Relaxed structures from a DFT study of the C11b MoSi2(110) / 7.1 H atoms per nm² / C11b MoSi2(110) junction

They can include metastable forms and reference structures, such as a clean host or a free molecule. Learned potentials proposed many of the starting structures, and made any amorphous part.

One of the parted halves (2 H, 23 Mo and 46 Si atoms), relaxed in r2SCAN with the first 24 atoms held:
71
Lattice="9.0348 0 0 4.4961 7.8366 0 0 0 34" pbc="T T F"
Si 1.114 0.645 6.5
Si 5.632 0.645 6.5
Mo 3.383 1.959 6.5
Mo 7.9 1.959 6.5
Si 5.651 3.273 6.5
Si 10.169 3.273 6.5
Si 3.362 4.564 6.5
Si 7.88 4.564 6.5
Mo 5.631 5.877 6.5
Mo 10.148 5.877 6.5
Si 7.899 7.191 6.5
Si 12.417 7.191 6.5
Mo 0 0 8.764
Mo 4.517 0 8.764
Si 2.268 1.314 8.764
Si 6.786 1.314 8.764
Si 4.497 2.604 8.764
Si 9.014 2.604 8.764
Mo 2.248 3.918 8.764
Mo 6.765 3.918 8.764
Si 4.517 5.232 8.764
Si 9.034 5.232 8.764
Si 6.745 6.523 8.764
Si 11.262 6.523 8.764
Si 1.117 0.648 11.033
Si 5.635 0.647 11.027
Mo 3.381 1.962 11.014
Mo 7.899 1.958 11.016
Si 5.647 3.272 11.036
Si 10.164 3.27 11.04
Si 3.366 4.565 11.041
Si 7.884 4.565 11.03
Mo 5.63 5.877 11.011
Mo 10.151 5.874 11.01
Si 7.895 7.189 11.034
Si 12.416 7.19 11.037
Mo 0.004 0.002 13.273
Si 2.256 1.304 13.302
Si 6.779 1.303 13.304
Si 4.503 2.598 13.301
Si 9.018 2.603 13.316
Mo 6.773 3.916 13.264
Mo 11.281 3.921 13.289
Si 4.526 5.236 13.312
Si 9.024 5.22 13.294
Si 6.748 6.528 13.297
Si 11.265 6.524 13.287
Mo 9.017 7.822 13.256
Mo 3.427 1.956 15.48
Mo 7.868 1.953 15.525
Si 5.685 3.282 15.521
Mo 5.622 5.871 15.513
Mo 10.134 5.877 15.523
Si 7.897 7.207 15.521
Si 12.402 7.207 15.545
Si 5.595 0.626 15.589
Si 10.187 3.205 15.599
Si 3.376 4.57 15.557
Si 7.888 4.606 15.618
Si 1.149 0.625 15.669
Si 4.5 2.696 17.662
Mo 2.325 3.855 17.709
Mo 6.838 3.874 17.734
Si 11.366 6.307 17.668
Si 9.162 2.494 17.827
Si 9.091 5.095 17.84
Si 4.677 5.231 17.822
Mo 13.427 7.723 17.755
Si 7.007 1.435 17.86
H 3.389 2.759 18.919
H 4.717 6.473 19.071

One of the parted halves (3 H, 16 Mo and 32 Si atoms), relaxed in r2SCAN with the first 24 atoms held:
51
Lattice="9.0348 0 0 4.4961 7.8366 0 0 0 34" pbc="T T F"
Si 1.088 0.685 24.588
Si 5.606 0.685 24.588
Mo 3.357 1.998 24.588
Mo 7.874 1.998 24.588
Si 5.625 3.312 24.588
Si 10.143 3.312 24.588
Si 3.336 4.603 24.588
Si 7.854 4.603 24.588
Mo 5.605 5.917 24.588
Mo 10.122 5.917 24.588
Si 7.873 7.23 24.588
Si 12.391 7.23 24.588
Mo 4.491 0.039 26.852
Mo 9.009 0.039 26.852
Si 2.242 1.353 26.852
Si 6.76 1.353 26.852
Si 4.471 2.644 26.852
Si 8.988 2.644 26.852
Mo 6.739 3.958 26.852
Mo 11.257 3.958 26.852
Si 4.49 5.271 26.852
Si 9.008 5.271 26.852
Si 6.719 6.562 26.852
Si 11.236 6.562 26.852
H 5.081 6.226 18.473
H 6.861 2.812 18.827
H 6.715 5.084 18.89
Si 1.026 0.721 20.019
Si 10.173 3.319 20.032
Si 12.425 7.252 20.019
Si 5.562 0.66 20.089
Mo 7.834 2.012 20.146
Si 5.566 3.263 20.067
Si 3.287 4.603 20.051
Si 7.916 4.635 20.101
Mo 5.622 5.887 20.088
Si 7.903 7.282 20.081
Mo 3.347 2.003 20.174
Mo 10.118 5.932 20.171
Mo 9.019 0.024 22.336
Si 6.765 1.349 22.298
Si 2.233 1.354 22.305
Si 4.46 2.638 22.324
Si 8.984 2.645 22.293
Mo 6.735 3.965 22.314
Si 4.493 5.26 22.285
Si 9.018 5.282 22.329
Si 6.728 6.573 22.306
Si 11.243 6.564 22.303
Mo 4.492 0.041 22.372
Mo 11.251 3.957 22.355

One of the parted halves (3 H, 20 Mo and 40 Si atoms), relaxed in r2SCAN with the first 24 atoms held:
63
Lattice="9.0348 0 0 4.4961 7.8366 0 0 0 34" pbc="T T F"
Si 1.114 0.645 6.5
Si 5.632 0.645 6.5
Mo 3.383 1.959 6.5
Mo 7.9 1.959 6.5
Si 5.651 3.273 6.5
Si 10.169 3.273 6.5
Si 3.362 4.564 6.5
Si 7.88 4.564 6.5
Mo 5.631 5.877 6.5
Mo 10.148 5.877 6.5
Si 7.899 7.191 6.5
Si 12.417 7.191 6.5
Mo 0 0 8.764
Mo 4.517 0 8.764
Si 2.268 1.314 8.764
Si 6.786 1.314 8.764
Si 4.497 2.604 8.764
Si 9.014 2.604 8.764
Mo 2.248 3.918 8.764
Mo 6.765 3.918 8.764
Si 4.517 5.232 8.764
Si 9.034 5.232 8.764
Si 6.745 6.523 8.764
Si 11.262 6.523 8.764
Si 5.636 0.648 11.034
Si 1.12 0.652 11.033
Mo 3.382 1.959 11.013
Mo 7.905 1.962 11.008
Si 5.647 3.264 11.026
Si 10.17 3.273 11.036
Si 3.36 4.562 11.039
Si 7.888 4.565 11.033
Mo 5.63 5.877 11.017
Mo 10.148 5.877 11.013
Si 7.895 7.189 11.033
Si 12.406 7.192 11.026
Mo 9.026 0.003 13.263
Si 2.273 1.316 13.33
Si 6.78 1.31 13.29
Si 4.491 2.605 13.325
Si 9.018 2.606 13.301
Mo 2.248 3.918 13.29
Mo 6.764 3.909 13.263
Si 4.528 5.239 13.269
Si 9.039 5.235 13.331
Si 6.754 6.528 13.295
Si 11.26 6.517 13.325
Mo 9.013 7.836 13.259
Mo 5.645 5.885 15.423
Si 1.079 0.6 15.545
Si 5.63 0.645 15.529
Mo 3.352 1.979 15.5
Mo 7.906 1.963 15.483
Si 3.456 4.618 15.468
Si 7.822 4.555 15.544
Mo 10.151 5.841 15.501
Si 5.67 3.293 15.578
Si 10.14 3.257 15.633
Si 7.923 7.203 15.566
Si 12.444 7.198 15.578
H 2.423 2.782 16.827
H 10.379 4.633 16.828
H 7.947 1.991 17.227

One of the parted halves (2 H, 19 Mo and 38 Si atoms), relaxed in r2SCAN with the first 24 atoms held:
59
Lattice="9.0348 0 0 4.4961 7.8366 0 0 0 34" pbc="T T F"
Si 1.088 0.685 24.588
Si 5.606 0.685 24.588
Mo 3.357 1.998 24.588
Mo 7.874 1.998 24.588
Si 5.625 3.312 24.588
Si 10.143 3.312 24.588
Si 3.336 4.603 24.588
Si 7.854 4.603 24.588
Mo 5.605 5.917 24.588
Mo 10.122 5.917 24.588
Si 7.873 7.23 24.588
Si 12.391 7.23 24.588
Mo 4.491 0.039 26.852
Mo 9.009 0.039 26.852
Si 2.242 1.353 26.852
Si 6.76 1.353 26.852
Si 4.471 2.644 26.852
Si 8.988 2.644 26.852
Mo 6.739 3.958 26.852
Mo 11.257 3.958 26.852
Si 4.49 5.271 26.852
Si 9.008 5.271 26.852
Si 6.719 6.562 26.852
Si 11.236 6.562 26.852
H 4.81 6.532 16.588
H 7.818 5.413 17.035
Si 6.825 1.397 17.828
Si 9.067 2.519 17.773
Si 4.638 5.272 17.803
Mo 2.3 3.945 17.882
Mo 6.82 3.932 17.924
Si 9.107 4.979 17.917
Si 11.38 6.402 17.934
Mo 13.429 7.799 17.864
Si 4.579 2.596 17.999
Si 5.556 0.659 19.913
Si 1.111 0.66 19.964
Si 10.17 3.249 20.013
Mo 3.377 1.989 20.137
Mo 7.852 2.008 20.09
Si 5.642 3.318 20.098
Si 3.36 4.603 20.05
Si 7.842 4.651 20.053
Mo 5.594 5.904 20.125
Mo 10.113 5.914 20.074
Si 7.866 7.246 20.096
Si 12.391 7.25 20.077
Mo 9.01 0.043 22.34
Si 2.231 1.343 22.321
Si 6.743 1.343 22.295
Si 4.473 2.636 22.31
Si 8.994 2.645 22.304
Mo 11.253 3.961 22.331
Si 4.492 5.271 22.308
Si 9.003 5.262 22.32
Si 6.725 6.571 22.322
Si 11.238 6.569 22.327
Mo 4.492 0.026 22.357
Mo 6.745 3.955 22.356

One of the parted halves (1 H, 20 Mo and 40 Si atoms), relaxed in r2SCAN with the first 24 atoms held:
61
Lattice="9.0348 0 0 4.4961 7.8366 0 0 0 34" pbc="T T F"
Si 1.114 0.645 6.5
Si 5.632 0.645 6.5
Mo 3.383 1.959 6.5
Mo 7.9 1.959 6.5
Si 5.651 3.273 6.5
Si 10.169 3.273 6.5
Si 3.362 4.564 6.5
Si 7.88 4.564 6.5
Mo 5.631 5.877 6.5
Mo 10.148 5.877 6.5
Si 7.899 7.191 6.5
Si 12.417 7.191 6.5
Mo 0 0 8.764
Mo 4.517 0 8.764
Si 2.268 1.314 8.764
Si 6.786 1.314 8.764
Si 4.497 2.604 8.764
Si 9.014 2.604 8.764
Mo 2.248 3.918 8.764
Mo 6.765 3.918 8.764
Si 4.517 5.232 8.764
Si 9.034 5.232 8.764
Si 6.745 6.523 8.764
Si 11.262 6.523 8.764
Si 5.638 0.649 11.03
Si 1.118 0.651 11.031
Mo 3.383 1.959 11.018
Mo 7.9 1.959 11.009
Si 5.648 3.267 11.03
Si 10.163 3.269 11.03
Si 3.369 4.568 11.03
Si 7.887 4.564 11.031
Mo 5.631 5.877 11.021
Mo 10.148 5.878 11.018
Si 7.892 7.187 11.03
Si 12.41 7.191 11.031
Mo 9.031 0.007 13.274
Si 2.272 1.316 13.315
Si 6.78 1.31 13.307
Si 4.494 2.603 13.314
Si 9.021 2.608 13.307
Mo 2.252 3.921 13.261
Mo 6.77 3.911 13.273
Si 4.519 5.233 13.305
Si 9.037 5.234 13.315
Si 6.743 6.522 13.305
Si 11.259 6.521 13.315
Mo 9.01 7.835 13.261
Si 5.622 0.641 15.541
Mo 3.382 1.961 15.468
Mo 7.901 1.958 15.508
Si 10.177 3.279 15.541
Si 3.346 4.554 15.545
Mo 5.631 5.877 15.452
Mo 10.147 5.878 15.468
Si 7.916 7.201 15.545
Si 1.097 0.631 15.553
Si 5.67 3.287 15.553
Si 7.859 4.554 15.554
Si 12.438 7.199 15.554
H 7.897 1.963 17.258

One of the parted halves (4 H, 19 Mo and 38 Si atoms), relaxed in r2SCAN with the first 24 atoms held:
61
Lattice="9.0348 0 0 4.4961 7.8366 0 0 0 34" pbc="T T F"
Si 1.088 0.685 24.588
Si 5.606 0.685 24.588
Mo 3.357 1.998 24.588
Mo 7.874 1.998 24.588
Si 5.625 3.312 24.588
Si 10.143 3.312 24.588
Si 3.336 4.603 24.588
Si 7.854 4.603 24.588
Mo 5.605 5.917 24.588
Mo 10.122 5.917 24.588
Si 7.873 7.23 24.588
Si 12.391 7.23 24.588
Mo 4.491 0.039 26.852
Mo 9.009 0.039 26.852
Si 2.242 1.353 26.852
Si 6.76 1.353 26.852
Si 4.471 2.644 26.852
Si 8.988 2.644 26.852
Mo 6.739 3.958 26.852
Mo 11.257 3.958 26.852
Si 4.49 5.271 26.852
Si 9.008 5.271 26.852
Si 6.719 6.562 26.852
Si 11.236 6.562 26.852
H 9.25 1.3 16.598
H 4.796 6.575 16.559
H 3.39 2.736 16.717
H 7.809 5.419 17.061
Si 6.743 1.373 17.842
Si 9.072 2.539 17.778
Si 4.651 5.302 17.822
Mo 2.335 3.912 17.907
Mo 6.829 3.921 17.907
Si 9.153 5.012 17.866
Si 11.357 6.387 17.926
Mo 13.425 7.809 17.856
Si 4.509 2.689 17.966
Si 1.132 0.656 19.941
Si 5.536 0.654 19.898
Si 10.182 3.239 20.024
Si 7.853 4.652 20.032
Mo 7.848 2.003 20.056
Si 5.648 3.324 20.11
Si 3.358 4.611 20.061
Mo 5.598 5.909 20.123
Mo 10.102 5.916 20.077
Si 12.378 7.246 20.088
Si 7.862 7.256 20.09
Mo 3.387 2.002 20.157
Mo 9.006 0.042 22.344
Si 2.226 1.341 22.315
Si 6.747 1.341 22.28
Si 4.479 2.635 22.318
Si 8.99 2.641 22.304
Mo 11.251 3.96 22.33
Si 4.494 5.271 22.308
Si 8.999 5.259 22.319
Si 6.725 6.571 22.323
Si 11.236 6.568 22.329
Mo 4.493 0.024 22.357
Mo 6.748 3.952 22.356

One of the parted halves (2 H, 20 Mo and 40 Si atoms), relaxed in r2SCAN with the first 24 atoms held:
62
Lattice="9.0348 0 0 4.4961 7.8366 0 0 0 34" pbc="T T F"
Si 1.114 0.645 6.5
Si 5.632 0.645 6.5
Mo 3.383 1.959 6.5
Mo 7.9 1.959 6.5
Si 5.651 3.273 6.5
Si 10.169 3.273 6.5
Si 3.362 4.564 6.5
Si 7.88 4.564 6.5
Mo 5.631 5.877 6.5
Mo 10.148 5.877 6.5
Si 7.899 7.191 6.5
Si 12.417 7.191 6.5
Mo 0 0 8.764
Mo 4.517 0 8.764
Si 2.268 1.314 8.764
Si 6.786 1.314 8.764
Si 4.497 2.604 8.764
Si 9.014 2.604 8.764
Mo 2.248 3.918 8.764
Mo 6.765 3.918 8.764
Si 4.517 5.232 8.764
Si 9.034 5.232 8.764
Si 6.745 6.523 8.764
Si 11.262 6.523 8.764
Si 1.117 0.651 11.031
Si 5.635 0.651 11.031
Mo 3.383 1.959 11.009
Mo 7.9 1.959 11.009
Si 5.648 3.267 11.031
Si 10.166 3.267 11.031
Si 3.37 4.564 11.031
Si 7.887 4.564 11.031
Mo 5.631 5.877 11.022
Mo 10.148 5.877 11.022
Si 7.892 7.191 11.031
Si 12.41 7.191 11.031
Mo 4.51 0.004 13.268
Mo 9.027 0.004 13.269
Si 2.263 1.311 13.311
Si 6.78 1.311 13.311
Si 4.503 2.608 13.311
Si 9.021 2.608 13.311
Mo 2.256 3.914 13.268
Mo 6.773 3.914 13.269
Si 4.519 5.233 13.309
Si 9.036 5.233 13.31
Si 6.743 6.522 13.309
Si 11.26 6.522 13.309
Mo 3.383 1.959 15.516
Mo 7.9 1.958 15.516
Mo 5.631 5.878 15.46
Mo 10.148 5.877 15.461
Si 1.1 0.636 15.554
Si 5.616 0.637 15.554
Si 5.667 3.281 15.553
Si 10.184 3.281 15.553
Si 3.339 4.552 15.552
Si 7.856 4.552 15.553
Si 7.923 7.203 15.552
Si 12.44 7.203 15.551
H 3.381 1.955 17.263
H 7.895 1.955 17.263

One of the parted halves (3 H, 19 Mo and 38 Si atoms), relaxed in r2SCAN with the first 24 atoms held:
60
Lattice="9.0348 0 0 4.4961 7.8366 0 0 0 34" pbc="T T F"
Si 1.088 0.685 24.588
Si 5.606 0.685 24.588
Mo 3.357 1.998 24.588
Mo 7.874 1.998 24.588
Si 5.625 3.312 24.588
Si 10.143 3.312 24.588
Si 3.336 4.603 24.588
Si 7.854 4.603 24.588
Mo 5.605 5.917 24.588
Mo 10.122 5.917 24.588
Si 7.873 7.23 24.588
Si 12.391 7.23 24.588
Mo 4.491 0.039 26.852
Mo 9.009 0.039 26.852
Si 2.242 1.353 26.852
Si 6.76 1.353 26.852
Si 4.471 2.644 26.852
Si 8.988 2.644 26.852
Mo 6.739 3.958 26.852
Mo 11.257 3.958 26.852
Si 4.49 5.271 26.852
Si 9.008 5.271 26.852
Si 6.719 6.562 26.852
Si 11.236 6.562 26.852
H 4.756 6.515 16.57
H 3.47 2.748 16.697
H 7.848 5.427 17.038
Si 6.848 1.446 17.788
Si 9.1 2.499 17.774
Si 4.671 5.267 17.808
Mo 2.346 3.867 17.914
Mo 6.837 3.952 17.921
Si 9.165 4.986 17.884
Si 11.355 6.332 17.913
Mo 13.389 7.779 17.854
Si 4.547 2.64 17.956
Si 1.116 0.66 19.942
Si 5.561 0.662 19.958
Si 10.171 3.23 20.019
Si 7.856 4.651 20.042
Mo 3.392 1.994 20.145
Mo 7.842 2.004 20.081
Si 5.649 3.325 20.104
Si 3.361 4.608 20.061
Mo 5.599 5.912 20.117
Mo 10.108 5.913 20.072
Si 12.376 7.245 20.062
Si 7.863 7.253 20.099
Mo 9.009 0.042 22.341
Si 2.227 1.341 22.312
Si 6.748 1.342 22.294
Si 4.477 2.636 22.315
Si 8.992 2.643 22.303
Mo 11.254 3.96 22.329
Si 4.494 5.273 22.308
Si 9.002 5.26 22.321
Si 6.724 6.571 22.322
Si 11.241 6.567 22.325
Mo 4.495 0.023 22.358
Mo 6.747 3.956 22.357

One of the parted halves (20 Mo and 40 Si atoms), relaxed in r2SCAN with the first 24 atoms held:
60
Lattice="9.0348 0 0 4.4961 7.8366 0 0 0 34" pbc="T T F"
Si 1.114 0.645 6.5
Si 5.632 0.645 6.5
Mo 3.383 1.959 6.5
Mo 7.9 1.959 6.5
Si 5.651 3.273 6.5
Si 10.169 3.273 6.5
Si 3.362 4.564 6.5
Si 7.88 4.564 6.5
Mo 5.631 5.877 6.5
Mo 10.148 5.877 6.5
Si 7.899 7.191 6.5
Si 12.417 7.191 6.5
Mo 0 0 8.764
Mo 4.517 0 8.764
Si 2.268 1.314 8.764
Si 6.786 1.314 8.764
Si 4.497 2.604 8.764
Si 9.014 2.604 8.764
Mo 2.248 3.918 8.764
Mo 6.765 3.918 8.764
Si 4.517 5.232 8.764
Si 9.034 5.232 8.764
Si 6.745 6.523 8.764
Si 11.262 6.523 8.764
Si 1.12 0.65 11.031
Si 5.637 0.65 11.03
Mo 3.382 1.96 11.016
Mo 7.899 1.96 11.016
Si 5.644 3.27 11.03
Si 10.161 3.27 11.03
Si 3.368 4.568 11.03
Si 7.885 4.568 11.03
Mo 5.63 5.878 11.016
Mo 10.147 5.878 11.016
Si 7.892 7.188 11.031
Si 12.409 7.188 11.03
Mo 4.516 0.001 13.265
Mo 9.033 0.002 13.265
Si 2.27 1.317 13.31
Si 6.787 1.317 13.31
Si 4.492 2.604 13.31
Si 9.009 2.604 13.31
Mo 6.763 3.92 13.266
Mo 11.281 3.92 13.265
Si 4.517 5.236 13.31
Si 9.035 5.236 13.311
Si 6.74 6.523 13.31
Si 11.257 6.522 13.31
Si 1.099 0.64 15.545
Si 5.617 0.64 15.546
Mo 3.381 1.961 15.458
Mo 7.898 1.96 15.459
Si 5.662 3.282 15.547
Si 10.18 3.282 15.547
Si 3.347 4.558 15.546
Si 7.863 4.558 15.547
Mo 5.627 5.88 15.458
Mo 10.145 5.879 15.459
Si 7.91 7.201 15.546
Si 12.427 7.2 15.546

One of the parted halves (5 H, 19 Mo and 38 Si atoms), relaxed in r2SCAN with the first 24 atoms held:
62
Lattice="9.0348 0 0 4.4961 7.8366 0 0 0 34" pbc="T T F"
Si 1.088 0.685 24.588
Si 5.606 0.685 24.588
Mo 3.357 1.998 24.588
Mo 7.874 1.998 24.588
Si 5.625 3.312 24.588
Si 10.143 3.312 24.588
Si 3.336 4.603 24.588
Si 7.854 4.603 24.588
Mo 5.605 5.917 24.588
Mo 10.122 5.917 24.588
Si 7.873 7.23 24.588
Si 12.391 7.23 24.588
Mo 4.491 0.039 26.852
Mo 9.009 0.039 26.852
Si 2.242 1.353 26.852
Si 6.76 1.353 26.852
Si 4.471 2.644 26.852
Si 8.988 2.644 26.852
Mo 6.739 3.958 26.852
Mo 11.257 3.958 26.852
Si 4.49 5.271 26.852
Si 9.008 5.271 26.852
Si 6.719 6.562 26.852
Si 11.236 6.562 26.852
H 10.908 4.338 16.184
H 9.252 1.212 16.551
H 4.83 6.555 16.566
H 3.34 2.715 16.764
H 7.902 5.333 16.955
Si 9.05 2.484 17.74
Si 6.735 1.356 17.825
Mo 2.304 3.936 17.817
Si 4.69 5.283 17.787
Mo 6.827 3.89 17.911
Mo 13.455 7.8 17.863
Si 4.51 2.626 17.988
Si 9.086 4.902 17.95
Si 11.464 6.4 17.998
Si 5.535 0.647 19.893
Si 1.141 0.649 19.951
Si 10.171 3.225 20.005
Mo 7.844 1.991 20.055
Si 5.642 3.322 20.107
Si 3.373 4.608 20.059
Si 7.833 4.654 20.058
Mo 5.599 5.905 20.122
Mo 10.104 5.917 20.074
Si 7.867 7.258 20.067
Si 12.393 7.252 20.12
Mo 3.381 2.011 20.158
Mo 9.007 0.043 22.345
Si 2.225 1.344 22.32
Si 6.744 1.343 22.283
Si 4.476 2.635 22.314
Si 8.989 2.641 22.306
Mo 11.248 3.964 22.333
Si 4.497 5.271 22.31
Si 9.004 5.261 22.322
Si 6.727 6.573 22.321
Si 11.232 6.565 22.334
Mo 4.49 0.024 22.354
Mo 6.751 3.951 22.353

One of the parted halves (5 H, 19 Mo and 38 Si atoms, net moment 0.9 μB), relaxed in r2SCAN with the first 24 atoms held:
62
Lattice="9.0348 0 0 4.4961 7.8366 0 0 0 34" pbc="T T F"
Si 1.088 0.685 24.588
Si 5.606 0.685 24.588
Mo 3.357 1.998 24.588
Mo 7.874 1.998 24.588
Si 5.625 3.312 24.588
Si 10.143 3.312 24.588
Si 3.336 4.603 24.588
Si 7.854 4.603 24.588
Mo 5.605 5.917 24.588
Mo 10.122 5.917 24.588
Si 7.873 7.23 24.588
Si 12.391 7.23 24.588
Mo 4.491 0.039 26.852
Mo 9.009 0.039 26.852
Si 2.242 1.353 26.852
Si 6.76 1.353 26.852
Si 4.471 2.644 26.852
Si 8.988 2.644 26.852
Mo 6.739 3.958 26.852
Mo 11.257 3.958 26.852
Si 4.49 5.271 26.852
Si 9.008 5.271 26.852
Si 6.719 6.562 26.852
Si 11.236 6.562 26.852
H 10.822 4.418 16.218
H 9.26 1.221 16.564
H 4.84 6.556 16.572
H 3.323 2.794 16.729
H 7.89 5.349 16.959
Si 9.039 2.494 17.745
Si 6.74 1.341 17.828
Mo 2.283 3.967 17.823
Si 4.677 5.297 17.788
Mo 6.809 3.888 17.909
Mo 13.471 7.806 17.872
Si 4.485 2.699 17.966
Si 9.066 4.92 17.958
Si 11.454 6.438 18.004
Si 5.537 0.649 19.877
Si 1.146 0.653 19.951
Si 10.168 3.232 20.001
Mo 3.383 2.012 20.148
Mo 7.849 1.994 20.06
Si 5.638 3.314 20.11
Si 3.366 4.617 20.062
Si 7.832 4.654 20.06
Mo 5.6 5.904 20.122
Mo 10.102 5.919 20.082
Si 7.869 7.256 20.066
Si 12.397 7.256 20.126
Mo 9.009 0.043 22.347
Si 2.226 1.346 22.316
Si 6.743 1.343 22.281
Si 4.474 2.634 22.312
Si 8.989 2.641 22.301
Mo 11.248 3.963 22.334
Si 4.497 5.271 22.312
Si 9.003 5.261 22.322
Si 6.728 6.574 22.32
Si 11.232 6.566 22.334
Mo 4.489 0.026 22.356
Mo 6.749 3.952 22.356
